Relaxed point defects in Bi7O9Rb3Te3 (P63)

Each is one defect in a periodic cell, named by the atoms that it adds and removes. Nearby atoms may have rearranged, and its site needn't be the most stable one. Unless it was free, the lattice is the bulk crystal's, which may come from another functional.

One Bi vacancy (Bi27O36Rb12Te12, net moment 1 μB), relaxed in r2SCAN:
87
Lattice="0 0 -11.7615 7.9828 -13.8266 0 -15.9656 0 0" pbc="T T T"
O -3.066 -13.043 -11.728
O 4.807 -9.953 -11.719
O -6.155 -9.132 -11.693
O -1.776 -4.693 -11.717
O -12.83 -3.859 -11.74
O -4.993 -0.773 -11.695
Te 0.524 -11.678 -10.376
Te -0.955 -9.368 -10.414
Te 1.805 -7.406 -10.394
Rb 4.312 -12.395 -10.25
Rb -4.904 -11.369 -10.252
O -8.761 -9.125 -10.268
Bi -10.822 -8.45 -10.286
Bi -3.258 -5.068 -10.286
Rb 0.615 -3.866 -10.255
Bi -11.38 -3.767 -10.256
O -3.715 -3.037 -10.268
O -11.559 -1.702 -10.268
Bi -9.95 -0.294 -10.29
Bi -7.065 -7.942 -10.236
Bi -5.609 -2.117 -10.238
O -2.993 -13.04 -8.795
O 4.778 -9.88 -8.784
O -6.198 -9.151 -8.776
O -1.823 -4.758 -8.792
O -12.831 -3.846 -8.774
O -4.947 -0.797 -8.786
O 3.504 -12.088 -7.38
O -4.221 -10.805 -7.396
Te -9.8 -6.461 -7.406
Bi 2.756 -5.366 -7.372
Te -5.461 -5.272 -7.389
O 0.728 -4.711 -7.354
Te -8.646 -2.098 -7.441
Bi 1.964 -13.545 -7.31
Bi -2.336 -11.71 -7.335
Rb -8.647 -10.002 -7.34
Bi 3.295 -10.014 -7.328
Bi -4.751 -8.761 -7.298
Bi -0.936 -5.935 -7.301
Rb -2.993 -2.457 -7.315
Rb -12.346 -1.378 -7.328
Bi -7.991 -4.596 -6.204
O -3.059 -12.999 -5.86
O 4.774 -9.954 -5.853
O -1.744 -4.681 -5.851
O -12.837 -3.939 -5.858
O -6.168 -9.174 -5.832
O -4.93 -0.752 -5.843
Rb 4.363 -12.413 -4.372
Te 0.672 -11.758 -4.45
Rb -4.955 -11.411 -4.375
O -8.73 -9.167 -4.408
Bi -10.769 -8.493 -4.405
Te -2.547 -8.538 -4.416
Bi -7.044 -7.968 -4.356
Te 1.805 -7.371 -4.445
Bi -3.225 -5.052 -4.406
Bi -11.386 -3.779 -4.373
Rb 0.627 -3.805 -4.387
O -3.66 -2.964 -4.419
Bi -5.544 -2.095 -4.366
O -11.576 -1.705 -4.437
Bi -9.994 -0.283 -4.415
Bi -0.009 -9.237 -3.247
O -3.061 -13.06 -2.917
O 4.815 -9.916 -2.897
O -6.222 -9.188 -2.876
O -1.792 -4.647 -2.91
O -12.827 -3.86 -2.897
O -4.884 -0.799 -2.887
Te -9.801 -6.465 -1.574
Te -5.46 -5.265 -1.555
Te -8.662 -2.097 -1.557
Bi 1.963 -13.548 -1.467
Bi -4.746 -8.768 -1.459
Bi -0.936 -5.868 -1.463
O 0.73 -4.654 -1.464
O 3.531 -12.111 -1.426
Bi -2.377 -11.751 -1.437
O -4.252 -10.828 -1.405
Rb -8.624 -10.008 -1.398
Bi 3.341 -10.036 -1.423
Bi 2.752 -5.351 -1.417
Rb -2.998 -2.432 -1.431
Rb -12.372 -1.388 -1.441
Bi -7.991 -4.612 -0.359
